Relaxed structures: P4/nmm SmSF(001) on F-43m InAs(100)

5 cells of SmSF(001) on 4 of InAs(100), with [2-10] along [01-1]; the film is strained by −0.4% and −0.4% in the plane and +0.5% along its normal. The learned potential PET-MAD placed the film on the substrate, for up to three pairs of terminations. DFT then relaxed up to 6 Å on each side of the interface, with the rest of the substrate held and the rest of the film rigid, and the same atoms of each slab alone.

The interface (32 As, 30 F, 32 In, 30 S and 30 Sm atoms), relaxed in r2SCAN+rVV10:
154
Lattice="0 8.6093 0 -8.6093 0 0 0 0 57.6" pbc="T T F"
In -4.298 4.301 7.265
In -8.603 8.605 7.265
As -6.111 0.003 7.39
As -2.489 0.003 7.39
As -6.793 4.307 7.39
As -1.806 4.308 7.39
In -6.456 2.156 8.991
In -2.152 2.154 8.989
In -6.457 6.458 8.989
In -2.151 6.461 8.991
As 0 2.145 10.526
As -4.304 2.159 10.527
As -4.305 6.45 10.526
As 0 6.464 10.527
In -4.305 0 12.036
In 0 0 12.036
In -4.305 4.305 12.036
In 0 4.305 12.036
As -6.457 0 13.557
As -2.152 0 13.557
As -6.457 4.305 13.557
As -2.152 4.305 13.557
In -6.457 2.152 15.079
In -2.152 2.152 15.079
In -6.457 6.457 15.079
In -2.152 6.457 15.079
As -4.305 2.152 16.601
As 0 2.152 16.601
As -4.305 6.457 16.601
As 0 6.457 16.601
In -4.305 0 18.123
In 0 0 18.123
In -4.305 4.305 18.123
In 0 4.305 18.123
As -6.457 0 19.645
As -2.152 0 19.645
As -6.457 4.305 19.645
As -2.152 4.305 19.645
In -6.457 2.152 21.167
In -2.152 2.152 21.167
In -6.457 6.457 21.167
In -2.152 6.457 21.167
As -4.305 2.152 22.689
As 0 2.152 22.689
As -4.305 6.457 22.689
As 0 6.457 22.689
In -4.305 0 24.211
In 0 0 24.211
In -4.305 4.305 24.211
In 0 4.305 24.211
As -6.45 0.033 25.704
As -6.464 4.262 25.706
As -2.167 0.033 25.753
As -2.138 4.274 25.755
In -6.45 6.452 27.155
In -2.143 6.46 27.248
In -6.467 2.145 27.292
In -2.164 2.152 27.368
As -4.341 6.171 28.787
As -8.548 6.735 28.791
As -8.584 1.724 28.945
As -4.361 2.567 28.95
In -4.527 0.046 29.214
In -8.397 4.244 29.207
S -5.632 0.301 31.865
S -7.379 3.906 31.876
S -2.199 2.097 31.969
S -3.883 5.534 32.075
S -0.529 7.269 32.071
Sm -8.25 1.239 32.761
Sm -4.761 2.959 32.763
Sm -6.506 6.405 32.914
Sm -1.368 4.687 32.973
Sm -3.038 8.119 32.97
F -6.507 2.099 34.339
F -3.957 1.238 34.417
F -0.446 2.958 34.417
F -5.668 4.658 34.429
F -7.346 8.151 34.424
F -1.336 0.407 34.471
F -3.067 3.787 34.471
F -8.214 5.532 34.459
F -2.204 6.402 34.514
F -4.801 7.278 34.458
Sm -5.653 0.391 35.987
Sm -2.202 2.098 35.994
Sm -7.361 3.807 35.986
Sm -3.937 5.531 35.999
Sm -0.469 7.275 35.999
S -8.229 1.238 36.86
S -4.785 2.959 36.86
S -1.341 4.681 36.86
S -6.507 6.403 36.86
S -3.063 8.125 36.86
S -5.648 0.378 38.884
S -2.204 2.099 38.884
S -7.369 3.821 38.884
S -3.926 5.543 38.884
S -0.482 7.265 38.884
Sm -8.231 1.238 39.752
Sm -4.787 2.96 39.752
Sm -1.343 4.681 39.752
Sm -6.509 6.403 39.752
Sm -3.065 8.125 39.752
F -1.343 0.375 41.318
F -3.926 1.239 41.318
F -6.508 2.096 41.318
F -0.482 2.961 41.318
F -3.065 3.818 41.318
F -5.648 4.683 41.318
F -8.23 5.54 41.318
F -2.204 6.405 41.318
F -4.787 7.262 41.318
F -7.37 8.127 41.318
Sm -5.646 0.377 42.884
Sm -2.203 2.099 42.884
Sm -7.368 3.82 42.884
Sm -3.925 5.542 42.884
Sm -0.481 7.264 42.884
S -8.229 1.238 43.752
S -4.785 2.959 43.752
S -1.341 4.681 43.752
S -6.507 6.403 43.752
S -3.063 8.125 43.752
S -5.648 0.378 45.775
S -2.204 2.099 45.775
S -7.369 3.821 45.775
S -3.926 5.543 45.775
S -0.482 7.265 45.775
Sm -8.232 1.237 46.584
Sm -4.788 2.959 46.584
Sm -1.344 4.681 46.584
Sm -6.51 6.403 46.584
Sm -3.066 8.124 46.584
F -1.34 0.377 48.114
F -3.924 1.239 48.114
F -6.506 2.099 48.114
F -0.48 2.961 48.114
F -3.062 3.821 48.114
F -5.645 4.683 48.114
F -8.227 5.543 48.114
F -2.202 6.404 48.114
F -4.784 7.265 48.114
F -7.367 8.126 48.114
Sm -5.646 0.375 49.624
Sm -2.203 2.097 49.624
Sm -7.368 3.819 49.624
Sm -3.925 5.541 49.624
Sm -0.481 7.263 49.624
S -8.228 1.239 50.56
S -4.784 2.961 50.56
S -1.34 4.682 50.56
S -6.506 6.404 50.56
S -3.062 8.126 50.56

The strained slab of P4/nmm SmSF(001) alone (30 F, 30 S and 30 Sm atoms), relaxed in r2SCAN+rVV10:
90
Lattice="0 8.6093 0 -8.6093 0 0 0 0 32" pbc="T T F"
S -5.648 0.367 6.617
S -2.205 2.089 6.618
S -7.37 3.811 6.618
S -3.926 5.532 6.619
S -0.483 7.254 6.618
Sm -8.231 1.228 7.573
Sm -4.787 2.949 7.573
Sm -1.344 4.671 7.573
Sm -6.509 6.393 7.573
Sm -3.066 8.115 7.573
F -1.343 0.364 9.128
F -3.927 1.228 9.128
F -6.508 2.087 9.128
F -0.483 2.95 9.128
F -3.065 3.808 9.128
F -5.649 4.671 9.128
F -8.23 5.53 9.128
F -2.205 6.394 9.128
F -4.786 7.252 9.128
F -7.371 8.115 9.128
Sm -5.648 0.365 10.684
Sm -2.204 2.087 10.684
Sm -7.37 3.809 10.684
Sm -3.926 5.53 10.684
Sm -0.482 7.252 10.684
S -8.231 1.225 11.546
S -4.787 2.947 11.546
S -1.343 4.669 11.546
S -6.509 6.391 11.546
S -3.065 8.113 11.546
S -5.649 0.365 13.57
S -2.205 2.087 13.57
S -7.371 3.809 13.57
S -3.927 5.531 13.57
S -0.484 7.253 13.57
Sm -8.232 1.226 14.438
Sm -4.788 2.947 14.438
Sm -1.345 4.669 14.438
Sm -6.51 6.391 14.438
Sm -3.067 8.113 14.438
F -1.344 0.362 16.004
F -3.928 1.227 16.004
F -6.51 2.084 16.004
F -0.484 2.949 16.004
F -3.066 3.806 16.004
F -5.649 4.671 16.004
F -8.232 5.528 16.004
F -2.206 6.393 16.004
F -4.788 7.25 16.004
F -7.371 8.114 16.004
Sm -5.648 0.364 17.57
Sm -2.204 2.086 17.57
Sm -7.37 3.808 17.57
Sm -3.926 5.53 17.57
Sm -0.482 7.252 17.57
S -8.231 1.225 18.438
S -4.787 2.947 18.438
S -1.343 4.669 18.438
S -6.509 6.391 18.438
S -3.065 8.113 18.438
S -5.649 0.365 20.461
S -2.205 2.087 20.461
S -7.371 3.809 20.461
S -3.927 5.531 20.461
S -0.484 7.253 20.461
Sm -8.233 1.225 21.27
Sm -4.79 2.947 21.27
Sm -1.346 4.669 21.27
Sm -6.511 6.391 21.27
Sm -3.068 8.112 21.27
F -1.342 0.365 22.8
F -3.925 1.227 22.8
F -6.507 2.087 22.8
F -0.481 2.949 22.8
F -3.063 3.809 22.8
F -5.647 4.67 22.8
F -8.229 5.531 22.8
F -2.203 6.392 22.8
F -4.785 7.252 22.8
F -7.369 8.114 22.8
Sm -5.648 0.363 24.31
Sm -2.204 2.085 24.31
Sm -7.37 3.807 24.31
Sm -3.926 5.529 24.31
Sm -0.482 7.251 24.31
S -8.229 1.226 25.246
S -4.785 2.948 25.246
S -1.342 4.67 25.246
S -6.507 6.392 25.246
S -3.064 8.114 25.246

The interface (32 As, 30 F, 32 In, 30 S and 30 Sm atoms), relaxed in r2SCAN+rVV10:
154
Lattice="0 8.6093 0 -8.6093 0 0 0 0 57.6" pbc="T T F"
As -2.156 0.004 6.59
As -6.461 4.309 6.59
In -2.152 1.643 8.521
In -6.458 2.656 8.506
In -6.457 5.948 8.521
In -2.154 6.961 8.506
As -8.605 2.158 9.96
As -4.31 2.157 9.959
As -4.301 6.463 9.96
As -0.005 6.462 9.959
In -8.585 0.006 11.508
In -4.329 0.006 11.508
In -4.281 4.311 11.508
In -0.025 4.31 11.508
As -6.457 0 13.02
As -2.152 0 13.02
As -6.457 4.305 13.02
As -2.152 4.305 13.02
In -6.457 2.152 14.542
In -2.152 2.152 14.542
In -6.457 6.457 14.542
In -2.152 6.457 14.542
As -4.305 2.152 16.064
As 0 2.152 16.064
As -4.305 6.457 16.064
As 0 6.457 16.064
In -4.305 0 17.586
In 0 0 17.586
In -4.305 4.305 17.586
In 0 4.305 17.586
As -6.457 0 19.108
As -2.152 0 19.108
As -6.457 4.305 19.108
As -2.152 4.305 19.108
In -6.457 2.152 20.63
In -2.152 2.152 20.63
In -6.457 6.457 20.63
In -2.152 6.457 20.63
As -4.305 2.152 22.151
As 0 2.152 22.151
As -4.305 6.457 22.151
As 0 6.457 22.151
In -4.305 0 23.673
In 0 0 23.673
In -4.305 4.305 23.673
In 0 4.305 23.673
As -6.457 0 25.195
As -2.152 0 25.195
As -6.457 4.305 25.195
As -2.152 4.305 25.195
In -6.528 2.126 26.726
In -2.16 2.186 26.734
In -2.197 6.422 26.722
In -6.554 6.492 26.731
As -0.062 6.385 28.22
As -4.35 2.06 28.313
As -0.012 2.312 28.272
As -4.359 6.677 28.273
In -4.229 4.394 29.486
In -0.278 0.032 29.57
In -3.215 0.063 29.796
In -8.026 4.403 29.97
As -6.479 0.07 30.738
As -2.015 4.025 30.791
S -3.503 0.402 32.508
S -5.182 3.94 32.467
S -1.854 5.643 32.47
S -0.066 2.124 32.635
S -6.912 7.304 32.551
Sm -6.095 1.312 33.438
Sm -7.787 4.667 33.359
Sm -2.63 3.03 33.496
Sm -4.382 6.449 33.543
Sm -0.893 8.246 33.461
F -0.061 6.47 34.918
F -7.793 0.412 35.036
F -1.796 1.258 35.023
F -4.358 2.161 34.994
F -6.927 3.058 34.999
F -0.927 3.925 35.011
F -3.504 4.765 35.031
F -6.105 5.624 34.987
F -2.611 7.306 34.969
F -5.209 8.186 35.022
Sm -3.504 0.446 36.583
Sm -0.051 2.171 36.553
Sm -5.225 3.881 36.574
Sm -1.764 5.61 36.58
Sm -6.949 7.327 36.577
S -6.081 1.304 37.426
S -2.638 3.026 37.426
S -7.803 4.748 37.426
S -4.36 6.469 37.426
S -0.916 8.191 37.426
S -3.5 0.444 39.45
S -0.056 2.166 39.45
S -5.222 3.888 39.45
S -1.778 5.61 39.45
S -6.944 7.331 39.45
Sm -6.083 1.304 40.318
Sm -2.639 3.026 40.318
Sm -7.805 4.748 40.318
Sm -4.361 6.47 40.318
Sm -0.917 8.192 40.318
F -7.805 0.441 41.884
F -1.778 1.306 41.884
F -4.361 2.163 41.884
F -6.944 3.027 41.884
F -0.917 3.885 41.884
F -3.5 4.749 41.884
F -6.083 5.607 41.884
F -0.057 6.471 41.884
F -2.639 7.328 41.884
F -5.222 8.193 41.884
Sm -3.499 0.443 43.45
Sm -0.055 2.165 43.45
Sm -5.221 3.887 43.45
Sm -1.777 5.609 43.45
Sm -6.943 7.33 43.45
S -6.081 1.304 44.318
S -2.638 3.026 44.318
S -7.803 4.748 44.318
S -4.36 6.469 44.318
S -0.916 8.191 44.318
S -3.5 0.444 46.341
S -0.056 2.166 46.341
S -5.222 3.888 46.341
S -1.778 5.61 46.341
S -6.944 7.331 46.341
Sm -6.084 1.304 47.15
Sm -2.64 3.025 47.15
Sm -7.806 4.747 47.15
Sm -4.362 6.469 47.15
Sm -0.919 8.191 47.15
F -7.802 0.444 48.681
F -1.776 1.305 48.68
F -4.358 2.165 48.681
F -6.942 3.027 48.68
F -0.914 3.887 48.681
F -3.498 4.749 48.68
F -6.08 5.609 48.681
F -0.054 6.471 48.68
F -2.636 7.331 48.681
F -5.22 8.193 48.68
Sm -3.499 0.442 50.19
Sm -0.055 2.164 50.19
Sm -5.221 3.885 50.19
Sm -1.777 5.607 50.19
Sm -6.943 7.329 50.19
S -6.08 1.305 51.126
S -2.636 3.027 51.126
S -7.802 4.749 51.126
S -4.358 6.471 51.126
S -0.914 8.193 51.126
